Relaxed structures: amorphous SiO2/HfO2 with an oxide layer of 50% Al and 50% Sr

Each slab has the added oxide between SiO2 below and HfO2 above. Learned potentials melted, quenched and relaxed it. DFT then relaxed only its middle, for up to 12 steps.

A slab (Al4Hf24O106Si24Sr4), relaxed in r2SCAN:
162
Lattice="10.5 0 0 0 10.5 0 0 0 29" pbc="T T F"
O 5.676 0.878 5.364
O 5.989 3.707 5.496
O 4.788 8.552 5.58
O 7.83 5.786 5.772
O 5.156 6.067 6.127
Si 5.959 2.256 6.246
O -0.001 6.681 6.219
Si 5.198 10.013 6.183
Si 6.423 5.077 6.272
O 2.629 6.923 6.259
Si 4.192 7.309 6.486
O 2.158 2.069 6.641
O 1.403 4.589 6.636
Si 8.938 6.659 6.627
O 8.448 8.192 6.62
O 8.978 0.225 6.854
O 7.445 2.252 6.87
O 3.774 10.405 6.852
Si 1.363 6.176 6.959
O 10.113 2.678 7.162
O 6.44 9.789 7.204
O 4.737 2.256 7.346
Si 1.163 3.161 7.322
Si 3.377 1.341 7.436
Si 8.029 9.513 7.412
Si 8.837 1.728 7.467
O 6.666 4.734 7.866
O 8.926 6.031 8.137
O 4.245 7.67 8.084
O 1.363 6.406 8.587
O 6.693 7.176 8.707
Si 7.486 5.762 8.82
O 2.813 1.052 8.934
O 1.645 3.34 8.878
O 0.461 9.119 8.889
O 8.263 9.516 9.023
O 8.643 1.626 9.074
Si 5.213 7.354 9.324
Si 1.103 7.738 9.57
Si 2.292 2.237 9.898
Si 9.646 9.363 9.893
O 7.626 5.092 10.251
O 4.46 6.33 10.379
O 4.977 8.624 10.372
O 2.365 7.99 10.504
Si 8.654 1.567 10.649
O 10.18 7.852 10.641
O 3.539 2.83 10.73
O 1.223 1.59 10.923
O 9.471 0.101 10.957
O 9.24 3.032 11.051
Si 3.846 7.703 11.163
O 7.179 1.486 11.294
Si 8.413 4.38 11.508
O 9.36 5.472 12.109
Si 3.731 2.984 12.334
Al 10.149 6.965 12.345
Si 1.265 1.257 12.519
O 7.285 3.839 12.538
O 1.325 6.505 12.608
Si 6.798 2.279 12.692
O 3.422 4.547 12.662
O 5.178 2.492 12.849
O 3.834 7.78 12.753
O 2.644 1.992 13.054
O 1.217 10.293 13.11
O 10.453 1.963 13.255
O 9.121 7.995 13.302
Si 2.153 5.336 13.362
O 1.07 4.195 13.652
O 6.13 7.63 13.85
O 7.483 1.457 13.864
O 4.622 10.022 13.939
Si 4.713 8.443 14.018
Sr 9.475 10.258 14.195
Si 0.14 3.132 14.398
Al 7.8 7.655 14.423
O 2.843 5.896 14.715
O 9.275 3.761 14.936
Sr 2.594 0.294 15.172
Sr 5.462 5.665 15.319
O 7.965 6.162 15.295
Sr 6.038 0.603 15.484
O 4.198 8.065 15.55
O 7.796 8.953 15.627
O 0.894 2.409 15.656
O 0.948 8.213 15.779
Al 9.31 5.256 15.875
Al 1.771 6.645 15.854
O 4.054 2.038 16.116
O 0.566 5.379 16.206
Hf 0.772 3.423 17.446
O 2.533 7.011 17.427
O 5.999 7.089 17.384
O 2.683 4.336 17.539
O 5.95 4.357 17.527
O 9.123 4.578 17.53
O 9.456 7.244 17.505
O 2.58 9.657 17.539
O 5.904 9.655 17.549
O 9.533 9.785 17.527
O 6.316 1.837 17.563
Hf 7.72 8.377 17.615
Hf 4.29 3.006 17.741
Hf 4.272 8.294 17.681
Hf 0.651 8.469 17.729
O 9.633 2.133 18.001
Hf 7.779 3.075 18.167
O 1.855 1.947 18.255
Hf 2.626 0.391 19.135
Hf 6.025 0.467 19.108
Hf 9.403 0.467 19.123
Hf 2.532 5.705 19.072
Hf 5.965 5.781 19.063
Hf 9.499 5.927 19.103
O 4.313 1.602 19.194
O 4.244 6.926 19.224
O 7.698 6.92 19.249
O 0.771 7.027 19.257
O 0.691 4.444 19.399
O 7.771 9.621 19.426
O 4.292 9.585 19.544
O 0.74 9.916 19.515
O 7.727 1.643 19.592
O 4.253 4.417 19.591
O 7.681 4.409 19.629
O 2.495 0.31 21.222
O 5.995 0.313 21.222
O 9.487 0.315 21.223
O 2.496 5.56 21.221
O 5.993 5.563 21.221
O 9.487 5.564 21.221
O 2.499 3.034 21.413
O 6 3.036 21.419
O 9.499 3.038 21.419
O 2.5 8.284 21.414
O 6 8.287 21.419
O 9.498 8.289 21.419
Hf 0.749 4.15 21.705
Hf 4.249 4.151 21.705
Hf 7.748 4.154 21.708
Hf 0.75 9.4 21.706
Hf 4.25 9.401 21.707
Hf 7.748 9.404 21.71
Hf 2.499 1.565 22.805
Hf 5.999 1.566 22.808
Hf 9.498 1.568 22.808
Hf 2.5 6.814 22.804
Hf 5.999 6.814 22.807
Hf 9.498 6.817 22.807
O 0.746 0.271 23.175
O 4.25 0.271 23.178
O 7.744 0.275 23.183
O 0.752 2.712 23.232
O 4.247 2.713 23.232
O 7.75 2.716 23.234
O 0.746 5.521 23.173
O 4.249 5.52 23.177
O 7.744 5.524 23.18
O 0.752 7.962 23.231
O 4.249 7.962 23.233
O 7.75 7.965 23.234

A slab (Al4Hf24O106Si24Sr4), relaxed in r2SCAN:
162
Lattice="10.5 0 0 0 10.5 0 0 0 29" pbc="T T F"
O 1.223 1.496 5.434
O 0.797 4.043 5.427
O 8.543 4.627 5.403
O 10.306 6.548 5.425
O 3.434 2.932 5.718
O 5.775 4.204 5.664
O 0.224 9.252 5.763
Si 10.056 5 5.907
Si 1.808 2.898 6.043
Si 1.114 0.074 6.215
Si 7.151 4.893 6.227
O 6.842 6.506 6.259
O 2.092 7.518 6.255
Si 0.482 7.724 6.307
O 2.669 10.062 6.269
Si 4.738 3.371 6.621
O 4.549 8.046 6.565
Si 3.081 8.616 6.903
Si 5.918 7.465 7.196
O 5.706 2.26 7.391
O 10.038 4.964 7.539
O 0.391 0.531 7.584
O 1.788 3.089 7.681
O 7.397 4.171 7.674
O 6.677 8.809 7.678
O 8.363 1.619 7.769
O 4.088 4.281 7.817
O 0.072 7.45 7.883
Si 7.131 2.637 8.158
Si 9.507 0.617 8.391
O 1.87 5.605 8.543
O 5.611 6.534 8.488
O 2.691 8.867 8.468
O 8.942 9.605 8.496
Si 2.647 4.184 8.553
Si 0.286 5.98 8.563
Si 7.537 9.067 9.024
O 6.987 2.582 9.739
O 7.643 7.631 9.818
O 9.937 1.013 9.927
O 2.818 3.368 9.912
Si 6.449 6.498 9.878
Si 2.951 9.409 9.969
O 10.308 6.017 10.123
O 4.418 10.058 10.084
O 7.195 5.145 10.246
O 6.955 10.049 10.211
O 1.801 10.422 10.431
Si 6.761 3.708 10.863
O 5.374 6.906 10.984
O 2.989 8.181 11.047
Si 0.402 0.435 11.129
O 5.159 3.852 11.113
Si 3.6 4.032 11.12
O 3.179 5.562 11.142
Si 5.596 10.255 11.204
Si 3.88 6.945 11.585
Si 0.142 5.78 11.748
O 5.415 1.216 11.847
O 0.656 4.224 11.757
O 0.818 1.666 12.135
O 10.302 9.788 12.059
O 7.525 3.379 12.187
Sr 8.265 8.597 12.31
O 3.027 3.176 12.403
O 5.735 9.134 12.365
O 1.107 6.786 12.471
O 9.236 5.896 12.634
Si 1.318 3.081 12.677
Al 4.428 2.022 13.046
O 3.972 6.977 13.187
O 7.065 6.694 13.58
Sr 1.909 8.647 13.585
Al 6.93 3.217 13.799
O 3.477 0.931 13.903
O 5.203 3.304 13.95
Si 8.361 5.86 14.023
O 1.211 3.408 14.224
Hf 5.509 7.923 14.236
O 7.49 1.711 14.452
O 8.02 4.373 14.599
O 7.162 9.146 14.664
Sr 3.255 4.987 14.812
O 4.166 9.102 15.008
Al 3.777 0.237 15.432
Sr 9.783 2.835 15.427
O 9.09 6.524 15.351
Hf 7.119 0.262 15.662
O 5.118 6.426 15.719
O 2.196 7.19 15.685
O 2.258 0.56 16.268
O 5.235 0.657 16.434
O 8.895 0.842 16.484
Hf 8.749 6.072 17.241
Si 2.43 7.614 17.172
O 4.044 4.246 17.354
O 10.154 4.574 17.378
O 7.025 7.23 17.373
O 7.197 4.704 17.643
Hf 5.351 5.901 17.551
O 3.191 9.057 17.711
O 7.072 9.945 17.787
Hf 2.107 0.526 18.14
O 3.465 6.721 18.127
O 1.063 7.58 18.067
Al 5.486 0.611 18.239
O 0.136 10.345 18.271
Hf 8.702 0.704 18.397
O 1.555 2.453 18.546
O 6.782 1.803 18.569
O 3.943 1.467 18.65
O 9.059 7.447 18.759
Hf 3.506 3.452 19.018
Hf 7.182 8.336 19.026
Hf 0.169 3.87 19.135
O 9.176 2.451 19.161
Hf 7.289 3.598 19.306
O 5.54 7.212 19.37
Hf 0.104 8.679 19.372
Hf 3.844 8.276 19.523
O 5.276 9.79 19.586
O 5.373 4.285 19.696
O 1.961 4.662 19.753
O 8.892 4.833 19.79
O 2.011 9.543 19.838
O 8.762 9.7 19.814
O 0.152 1.091 21.385
O 3.658 1.087 21.38
O 7.163 1.088 21.38
O 0.162 6.343 21.394
O 3.668 6.342 21.385
O 7.162 6.341 21.389
O 0.159 3.817 21.583
O 3.662 3.814 21.571
O 7.162 3.813 21.58
O 0.157 9.063 21.586
O 3.658 9.062 21.579
O 7.162 9.06 21.581
Hf 1.913 4.933 21.869
Hf 5.412 4.931 21.868
Hf 8.909 4.932 21.875
Hf 1.908 10.18 21.868
Hf 5.41 10.176 21.863
Hf 8.908 10.18 21.869
Hf 0.158 2.344 22.97
Hf 3.66 2.345 22.962
Hf 7.159 2.34 22.966
Hf 0.159 7.596 22.979
Hf 3.661 7.593 22.972
Hf 7.16 7.593 22.976
O 5.411 1.048 23.332
O 8.906 1.049 23.343
O 1.908 1.052 23.336
O 1.918 6.301 23.344
O 5.411 6.298 23.345
O 1.913 3.493 23.392
O 5.407 3.49 23.392
O 8.908 3.491 23.399
O 8.909 6.3 23.351
O 1.909 8.744 23.4
O 5.409 8.742 23.395
O 8.908 8.744 23.404

A slab (Al4Hf24O106Si24Sr4), relaxed in r2SCAN:
162
Lattice="10.5 0 0 0 10.5 0 0 0 29" pbc="T T F"
O 4.267 8.167 5.305
O 4.216 2.88 5.434
O 5.078 5.465 5.359
O 3.462 0.288 5.548
O 9.48 2.924 5.746
O 1.594 2.156 5.828
O 6.843 3.628 5.798
O 1.657 8.867 5.944
Si 5.203 6.975 5.984
Si 3.172 1.799 6.105
Si 5.261 3.991 6.059
O 6.788 7.422 6.087
Si 3.259 9.254 6.056
O 10.28 0.239 6.181
O 8.656 5.58 6.268
O 9.494 8.159 6.317
Si 0.085 1.847 6.377
Si 8.335 3.964 6.372
Si 8.275 7.118 6.749
Si 0.212 9.227 6.668
O 4.516 6.729 7.424
O 3.715 9.208 7.626
O 3.427 1.845 7.716
O 4.916 3.97 7.671
O 0.013 2.103 7.978
O 8.313 3.641 7.953
O 0.502 9.185 8.286
O 8.092 7.309 8.369
Si 3.869 7.798 8.424
Si 4.4 2.756 8.644
Si 9.313 2.744 8.847
O 2.362 7.375 8.852
O 5.733 1.923 9.039
O 6.895 9.818 8.98
O 8.328 1.491 9.262
Si 1 8.069 9.341
Si 7.755 8.491 9.447
Si 6.873 0.89 9.595
O 0.059 6.876 9.818
O 4.637 8.154 9.773
O 3.835 3.259 10.046
O 9.072 9.095 10.113
O 1.679 4.638 10.187
O 9.705 3.446 10.251
O 7.028 7.677 10.66
O 1.159 9.018 10.71
Si 2.513 3.511 10.939
O 1.789 2.026 11.006
Al 0.803 5.873 11.019
Si 5.508 7.869 11.088
O 6.657 0.716 11.196
Si 10.144 9.461 11.213
O 10.144 0.553 11.306
Si 9.534 3.707 11.849
O 4.765 6.601 11.758
Si 0.733 1.46 12.057
O 5.314 9.158 12.072
O 7.991 3.691 12.25
O 10.315 5.056 12.257
O 1.719 6.675 12.305
O 2.664 3.919 12.498
Sr 2.835 8.734 12.625
O 9.885 8.764 12.646
Si 6.237 10.474 12.58
O 10.317 2.585 12.777
O 1.448 0.487 13.165
O 5.732 4.495 13.216
Si 5.096 5.977 13.233
O 7.624 9.942 13.274
O 5.345 0.801 13.587
Si 7.2 3.951 13.652
Hf 1.849 5.253 13.717
O 6.142 6.998 13.883
Si 8.911 9.2 13.893
O 3.711 5.92 14.078
O 7.152 2.612 14.541
O 7.998 5.042 14.556
Si 0.992 0.005 14.68
O 1.842 9.15 14.839
O 9.851 10.286 14.755
O 8.613 7.981 14.864
Al 7.475 6.664 14.985
O 4.194 2.954 15.253
O 1.242 3.925 15.29
O 1.326 6.487 15.53
Hf 5.702 1.468 15.556
O 1.267 1.174 15.721
Sr 9.325 2.576 15.82
O 5.713 9.992 15.868
Al 2.147 7.945 16.127
Hf 2.602 2.59 16.343
Sr 4.721 5.209 16.334
O 3.816 7.544 16.336
O 6.611 6.702 16.503
Al 0.96 5.175 16.669
Hf 5.529 8.398 16.913
O 7.249 1.724 17.033
O 9.806 4.564 17.141
O 4.328 1.577 17.194
O 2.569 4.475 17.367
O 1.566 8.735 17.573
Sr 9.601 9.545 18.027
O 7.211 8.833 18.126
O 2.165 1.938 18.281
O 9.643 1.691 18.378
O 0.891 6.118 18.381
O 4.61 8.864 18.712
O 4.81 5.707 18.854
Hf 7.606 1.862 18.985
O 5.974 3.265 19.032
Hf 9.77 5.051 19.034
Hf 4.212 1.886 19.126
Hf 2.547 5.254 19.32
Hf 2.447 9.022 19.316
O 5.872 0.767 19.371
O 8.206 6.345 19.519
Hf 0.737 1.747 19.58
Hf 6.493 5.111 19.582
O 0.775 10.24 19.608
O 0.728 3.865 19.726
Hf 6.33 9.416 19.689
O 8.349 3.68 19.866
O 8.2 0.042 19.961
O 3.349 0.226 20.008
O 3.418 3.558 20.021
O 2.876 7.14 19.998
O 1.852 1.83 21.578
O 7.102 1.827 21.578
O 1.852 5.328 21.579
O 7.1 5.329 21.579
O 1.852 8.829 21.577
O 7.102 8.825 21.577
O 4.38 1.83 21.779
O 9.632 1.826 21.777
O 4.38 5.332 21.778
O 9.63 5.324 21.779
O 4.381 8.83 21.776
O 9.63 8.827 21.775
Hf 3.269 0.079 22.062
Hf 8.52 0.078 22.062
Hf 3.269 3.58 22.062
Hf 8.519 3.575 22.064
Hf 3.269 7.081 22.063
Hf 8.52 7.076 22.062
Hf 0.608 1.825 23.165
Hf 5.855 1.828 23.165
Hf 0.606 5.324 23.165
Hf 5.854 5.329 23.166
Hf 0.605 8.825 23.164
Hf 5.857 8.828 23.164
O 1.903 0.077 23.535
O 7.152 0.08 23.534
O 1.903 3.577 23.535
O 7.15 3.577 23.534
O 1.903 7.079 23.536
O 7.154 7.08 23.537
O 4.711 0.078 23.589
O 9.962 0.075 23.589
O 4.709 3.581 23.591
O 9.962 3.575 23.59
O 4.712 7.082 23.589
O 9.963 7.076 23.587

A slab (Al4Hf24O106Si24Sr4), relaxed in r2SCAN:
162
Lattice="10.5 0 0 0 10.5 0 0 0 29" pbc="T T F"
O 6.141 0.869 5.293
O 4.824 8.987 5.414
O 6.362 3.542 5.52
O 5.346 5.989 5.471
O 8.602 1.873 5.58
O 3.577 0.885 5.913
Si 7.016 2.098 5.92
Si 4.957 0.007 6.021
O 10.083 3.88 6.043
O 0.947 1.643 6.054
O 1.465 5.712 6.147
O 9.335 6.486 6.104
Si 5.143 7.518 6.081
Si 9.977 2.309 6.389
Si 5.979 4.816 6.449
Si 10.425 5.354 6.599
O 6.708 7.78 6.561
Si 2.174 0.802 6.734
O 1.809 9.721 6.706
O 3.753 7.246 6.944
Si 7.979 6.825 6.979
O 7.331 5.355 7.168
Si 2.366 6.455 7.298
O 6.782 2.084 7.532
O 5.356 10.391 7.619
O 5.014 4.557 7.73
O 1.222 7.476 7.843
O 9.706 1.882 7.935
Si 1.21 9.049 8.053
O 10.347 5.186 8.215
O 2.41 1.189 8.33
O 8.545 7.534 8.299
O 10.334 9.829 8.328
Si 6.513 0.741 8.39
O 2.702 5.34 8.425
O 7.905 10.429 8.408
Si 9.359 0.531 8.769
Si 4.13 4.897 9.046
O 2.135 9.322 9.391
Si 0.63 4.827 9.567
O 4.704 6.319 9.601
Si 2.55 0.38 9.731
O 6.5 8.487 9.666
Si 7.99 7.714 9.82
O 6.254 1.215 9.908
O 0.506 3.287 9.916
O 3.897 3.824 10.187
O 9.555 1.075 10.298
O 3.984 0.303 10.374
Si 5.714 7.252 10.438
O 9.382 8.086 10.545
O 1.079 5.858 10.591
O 7.169 6.461 10.621
O 1.578 1.04 10.802
Si 0.272 1.983 10.902
Si 5.241 0.973 11.143
Sr 1.981 7.725 11.709
O 4.813 7.838 11.651
Si 4.118 3.725 11.869
O 4.935 2.306 11.955
Si 9.361 8.172 12.228
O 5.667 10.338 12.223
O 7.84 8.678 12.324
O 0.19 2.472 12.423
O 2.641 3.439 12.496
O 4.886 4.954 12.461
O 9.372 6.616 12.745
O 0.174 8.925 12.723
Si 4.729 9.067 12.807
O 3.196 9.337 13.041
Si 1.258 3.358 13.349
O 0.678 4.853 13.498
Sr 6.607 6.194 13.636
Al 7.201 9.62 13.63
Si 9.759 5.547 13.938
O 8.027 0.576 14.05
O 5.699 8.645 13.994
O 8.509 4.565 14.057
Sr 1.416 10.352 14.61
O 1.396 2.597 14.752
O 8.155 8.69 14.924
O 10.037 6.405 15.289
Sr 7.914 2.7 15.529
Al 8.442 10.301 15.659
O 10.043 0.316 16.093
O 2.959 0.962 16.235
O 7.013 6.229 16.18
O 6.999 0.49 16.345
Hf 8.601 7.318 16.301
Al 2.035 2.444 16.424
O 2.272 3.924 17.333
O 8.682 9.006 17.552
O 7.952 3.86 17.655
O 1.155 1.733 17.834
O 4.996 4.283 17.921
O 1.542 9.545 17.88
O 4.932 9.543 17.896
O 4.875 6.756 18.005
Hf 3.317 0.235 18.148
O 4.975 1.583 18.089
O 1.395 6.502 18.131
Hf 10.274 0.22 18.176
Hf 6.569 0.336 18.244
O 8.511 1.261 18.248
Hf 6.664 5.415 18.184
O 8.817 6.434 18.157
Hf 3.284 5.456 18.321
Al 10.384 5.761 18.706
O 10.303 4.116 19.229
Hf 8.437 2.904 19.414
Hf 4.986 8.163 19.448
Hf 1.484 2.894 19.495
Hf 5.01 2.981 19.53
Hf 8.516 8.127 19.517
Hf 1.542 8.199 19.488
O 6.84 9.294 19.586
O 3.25 9.3 19.729
O 10.208 9.312 19.673
O 3.11 1.543 19.829
O 3.183 4.128 19.81
O 6.739 4.123 19.82
O 6.781 6.798 19.833
O 6.702 1.618 19.958
O 10.339 1.61 19.968
O 3.224 6.813 19.952
O 10.288 6.847 20.066
O 1.491 2.737 21.621
O 4.985 2.74 21.619
O 8.493 2.736 21.618
O 1.49 7.986 21.616
O 4.985 7.989 21.616
O 8.493 7.987 21.614
O 1.494 0.21 21.811
O 4.993 0.214 21.81
O 8.494 0.212 21.812
O 1.496 5.459 21.812
O 4.993 5.463 21.811
O 8.495 5.461 21.806
Hf 3.243 1.331 22.104
Hf 6.744 1.329 22.102
Hf 10.245 1.328 22.104
Hf 3.243 6.58 22.103
Hf 6.745 6.578 22.098
Hf 10.246 6.578 22.099
Hf 1.494 3.993 23.205
Hf 4.993 3.996 23.203
Hf 8.495 3.995 23.199
Hf 1.493 9.242 23.201
Hf 4.993 9.245 23.201
Hf 8.494 9.241 23.199
O 3.243 2.704 23.576
O 6.743 2.704 23.57
O 10.244 2.701 23.574
O 3.246 5.146 23.632
O 6.747 5.144 23.626
O 10.243 5.144 23.628
O 10.243 7.95 23.569
O 3.241 7.953 23.572
O 6.744 7.952 23.566
O 3.245 10.395 23.63
O 6.743 10.393 23.629
O 10.245 10.391 23.631

A slab (Al4Hf24O106Si24Sr4), relaxed in r2SCAN:
162
Lattice="10.5 0 0 0 10.5 0 0 0 29" pbc="T T F"
O 1.266 4.502 5.333
O 0.423 7.21 5.441
O 9.204 5.132 5.51
O 2.024 1.841 5.658
O 6.231 4.824 5.698
O 1.295 9.807 5.726
O 7.524 7.031 5.767
O 6.347 9.361 5.848
Si 0.225 5.643 5.897
O 9.134 9.117 5.881
O 3.734 3.728 6.042
Si 7.704 5.474 6.104
Si 2.143 3.384 6.162
Si 0.193 8.676 6.166
O 3.873 10.435 6.25
Si 7.675 8.526 6.328
Si 2.305 0.413 6.392
Si 4.957 4.532 6.726
Si 5.14 9.681 6.923
O 4.251 5.845 7.365
O 0.579 5.734 7.491
O 1.551 3.405 7.704
O 7.866 5.01 7.653
O 4.654 8.32 7.662
O 0.396 8.59 7.758
O 5.615 3.677 7.943
O 2.048 0.667 7.975
O 7.579 8.41 7.954
O 5.914 10.472 8.125
O 7.849 2.363 8.392
Si 7.139 3.821 8.472
Si 4.088 7.032 8.452
Si 1.022 4.642 8.616
O 2.556 7.418 8.802
Si 7.001 9.549 8.948
O 10.369 1.329 9.128
Si 1.189 8.236 9.106
O 8.194 0.009 9.43
Si 1.328 0.696 9.407
Si 8.78 1.511 9.476
O 10.234 4.603 9.591
O 2.251 4.945 9.686
O 4.913 6.724 9.754
O 6.998 4.434 9.943
O 0.167 7.274 10.041
O 1.286 9.621 9.956
O 6.446 8.817 10.275
O 2.182 1.423 10.555
Si 10.179 5.818 10.707
O 8.745 2.195 10.921
Si 5.552 7.619 10.931
Si 2.325 5.055 11.341
Si 7.22 5.126 11.367
O 8.771 5.627 11.424
O 4.499 2.276 11.521
O 6.505 6.551 11.681
O 0.833 5.568 11.818
Si 2.914 2.069 11.873
O 2.273 3.563 11.99
O 3.474 5.893 12.012
O 4.606 8.339 11.989
O 6.821 1.374 12.413
O 6.577 4.019 12.372
Si 8.489 1.576 12.452
Si 5.767 2.593 12.513
Sr 0.316 9.172 12.537
O 8.964 0.065 12.555
O 2.475 1.358 13.247
Al 3.761 7.243 13.165
O 8.996 2.625 13.534
Sr 6.929 9.165 13.464
O 8.971 7.984 13.557
O 2.171 7.69 13.702
O 5.125 2.494 13.955
Sr 0.587 3.729 13.96
O 9.559 5.455 14.321
O 4.972 7.262 14.398
Si 9.145 6.933 14.746
O 1.067 9.874 14.794
O 5.399 4.718 15.224
Al 1.476 8.216 15.201
Hf 2.24 0.835 15.284
Si 5.163 3.141 15.436
Sr 8.069 4.139 15.5
O 7.649 6.854 15.568
Al 5.735 6.422 15.739
O 10.436 7.435 15.684
O 0.859 2.208 15.929
O 3.746 2.554 16
O 3.773 10.237 15.989
O 6.459 2.528 16.23
O 2.272 8.032 16.738
O 5.541 7.914 16.887
Al 3.927 8.71 16.895
O 6.208 5.579 17.438
O 1.52 5.54 17.508
O 1.954 0.561 17.6
O 9.001 3.207 17.561
O 9.096 5.92 17.671
O 9.074 8.451 17.711
O 5.7 0.568 17.803
O 9.033 0.761 17.818
Hf 0.327 7.11 17.791
Hf 3.873 1.696 17.868
Hf 0.311 2.058 17.919
Hf 7.444 7.232 17.876
Hf 7.279 2.021 18.108
O 2.369 2.924 18.422
O 5.155 3.046 18.509
O 3.829 8.973 18.691
O 0.566 8.67 19.146
Hf 9.081 4.604 19.214
Hf 1.97 4.707 19.201
Hf 5.674 4.803 19.225
Hf 9.099 9.836 19.181
O 7.172 8.714 19.263
Hf 2.05 9.944 19.285
Hf 5.581 9.879 19.343
O 0.221 3.473 19.411
O 7.375 3.51 19.483
O 3.831 5.603 19.643
O 0.346 0.703 19.686
O 0.285 6.042 19.714
O 7.354 6.091 19.691
O 3.801 0.748 19.766
O 7.329 0.716 19.769
O 2.076 4.823 21.379
O 5.58 4.815 21.382
O 9.076 4.818 21.379
O 2.071 10.069 21.378
O 5.577 10.066 21.384
O 9.068 10.069 21.382
O 2.076 2.093 21.58
O 5.577 2.09 21.587
O 9.074 2.094 21.583
O 2.074 7.346 21.564
O 5.573 7.339 21.572
O 9.071 7.343 21.569
Hf 0.323 0.979 21.868
Hf 3.824 0.979 21.874
Hf 7.325 0.976 21.875
Hf 0.323 6.228 21.857
Hf 3.822 6.226 21.862
Hf 7.323 6.224 21.862
Hf 2.076 3.565 22.965
Hf 5.578 3.561 22.969
Hf 9.078 3.564 22.967
Hf 2.072 8.809 22.958
Hf 5.574 8.807 22.962
Hf 9.072 8.808 22.961
O 0.325 4.854 23.33
O 3.824 4.852 23.334
O 7.328 4.852 23.337
O 0.319 10.098 23.333
O 3.819 10.097 23.337
O 7.322 10.096 23.342
O 0.327 2.413 23.396
O 3.826 2.413 23.401
O 7.328 2.411 23.403
O 0.324 7.658 23.384
O 3.821 7.657 23.388
O 7.323 7.655 23.389

A slab (Al4Hf24O106Si24Sr4), relaxed in r2SCAN:
162
Lattice="10.5 0 0 0 10.5 0 0 0 29" pbc="T T F"
O 4.432 2.27 5.251
O 1.666 3.479 5.368
O 6.175 0.134 5.536
O 9.395 3.806 5.595
O 7.003 2.709 5.669
O 8.606 9.774 5.92
Si 5.783 1.675 5.978
Si 3.135 2.977 5.984
O 7.207 5.324 6.211
O 6.801 7.912 6.193
O 0.163 8.031 6.243
Si 0.353 3.848 6.319
Si 7.929 3.869 6.322
Si 7.053 9.508 6.362
O 0.58 0.2 6.476
O 3.737 4.37 6.549
O 2.503 6.864 6.696
Si 10.016 9.482 6.659
O 0.433 5.36 6.936
O 2.725 1.775 6.989
Si 6.63 6.561 7.098
Si 0.928 6.899 7.149
Si 3.577 5.791 7.295
O 5.041 6.431 7.386
Si 1.262 1.297 7.479
O 0.365 2.667 7.466
O 5.627 1.62 7.612
O 8.175 3.65 7.908
O 6.676 9.743 7.935
O 9.646 9.429 8.227
O 7.392 6.573 8.542
Si 6.426 0.661 8.67
O 2.892 5.455 8.726
O 0.65 7.372 8.704
O 1.536 0.612 8.908
O 7.923 1.244 8.933
Si 8.212 2.811 9.29
Si 10.174 8.461 9.425
O 9.472 5.353 9.811
Si 8.222 6.359 9.882
O 5.679 0.401 10.057
O 6.905 3.386 10.094
O 9.576 2.903 10.174
O 8.908 7.8 10.242
Si 2.9 5.009 10.275
O 3.244 9.833 10.316
Si 1.713 10.396 10.346
O 1.478 4.156 10.381
O 4.486 4.491 10.455
O 0.581 9.254 10.48
Si 10.35 4.264 10.713
Si 6.059 4.472 10.923
O 6.991 5.897 10.897
Si 4.532 10.471 11.08
O 2.757 6.113 11.453
O 1.57 0.772 11.695
O 4.064 1.286 11.918
O 5.036 9.315 12.129
O 10.073 4.631 12.232
O 6.131 4.125 12.473
Si 2.708 1.103 12.845
Si 2.844 6.242 13.079
Sr 7.176 7.403 13.161
O 3.167 7.788 13.369
Si 4.198 9.016 13.536
O 4.151 5.433 13.64
Al 10.222 5.562 13.732
O 3.145 10.254 13.761
O 2.146 2.117 13.882
Si 5.495 4.53 13.908
O 1.541 5.695 13.853
O 9.487 7.131 13.857
O 8.062 9.358 14.266
O 4.919 3.194 14.539
O 5.338 8.678 14.614
O 6.623 5.291 14.732
O 5.818 0.757 14.996
O 9.376 4.631 14.982
Sr 8.945 2.164 15.267
Al 9.089 8.231 15.253
Al 6.663 9.772 15.266
Sr 2.336 3.855 15.462
Si 5.407 2.134 15.706
Al 8.029 5.35 15.927
Sr 2.006 0.351 16.015
O 7.893 7.113 16.054
O 0.51 2.321 16.294
O 6.819 2.729 16.282
O 10.474 8.661 16.263
O 3.961 2.126 16.479
O 7.536 9.571 16.754
O 8.247 4.683 17.581
O 2.136 3.935 17.971
O 2.076 6.714 18.021
O 5.428 6.762 18.037
Hf 7.121 8.057 17.972
O 2.222 9.264 17.95
O 8.985 1.798 18.116
O 5.403 4.026 18.141
Hf 0.445 8.022 18.119
O 5.305 9.256 18.052
O 2.079 1.4 18.225
O 5.587 1.521 18.322
Hf 0.45 2.662 18.256
O 9.057 7.272 18.321
Hf 7.158 2.933 18.384
Hf 3.828 2.748 18.54
Hf 3.787 8.023 18.527
O 0.098 9.61 19.334
O 0.049 4.345 19.359
Hf 8.896 5.623 19.527
O 7.454 9.545 19.469
Hf 5.575 0.055 19.626
Hf 1.95 5.364 19.563
Hf 5.499 5.42 19.621
Hf 2.034 0.045 19.672
Hf 8.964 0.375 19.651
O 3.691 4.257 19.944
O 7.296 4.284 19.897
O 0.359 6.784 20.043
O 7.159 6.818 20.012
O 3.747 9.429 20.005
O 3.744 1.446 20.116
O 0.289 1.536 20.073
O 7.296 1.549 20.117
O 3.736 6.75 20.088
O 2.003 0.368 21.735
O 5.504 0.372 21.735
O 9.011 0.368 21.736
O 2.002 5.618 21.736
O 5.501 5.621 21.734
O 9.011 5.62 21.736
O 2.003 2.897 21.931
O 5.499 2.899 21.928
O 9 2.897 21.933
O 1.999 8.146 21.935
O 5.499 8.148 21.931
O 8.996 8.146 21.934
Hf 0.251 1.783 22.219
Hf 3.75 1.785 22.218
Hf 7.249 1.787 22.22
Hf 0.248 7.033 22.222
Hf 3.748 7.036 22.22
Hf 7.247 7.035 22.222
Hf 2.002 4.37 23.32
Hf 5.5 4.371 23.319
Hf 9.003 4.37 23.32
Hf 2 9.621 23.321
Hf 5.5 9.621 23.32
Hf 9 9.62 23.32
O 0.252 0.414 23.693
O 3.75 0.416 23.691
O 7.252 0.415 23.69
O 0.252 3.224 23.743
O 3.752 3.224 23.745
O 7.248 3.225 23.744
O 0.252 5.665 23.695
O 3.75 5.666 23.693
O 7.251 5.664 23.691
O 0.247 8.473 23.745
O 3.75 8.476 23.746
O 7.246 8.474 23.748
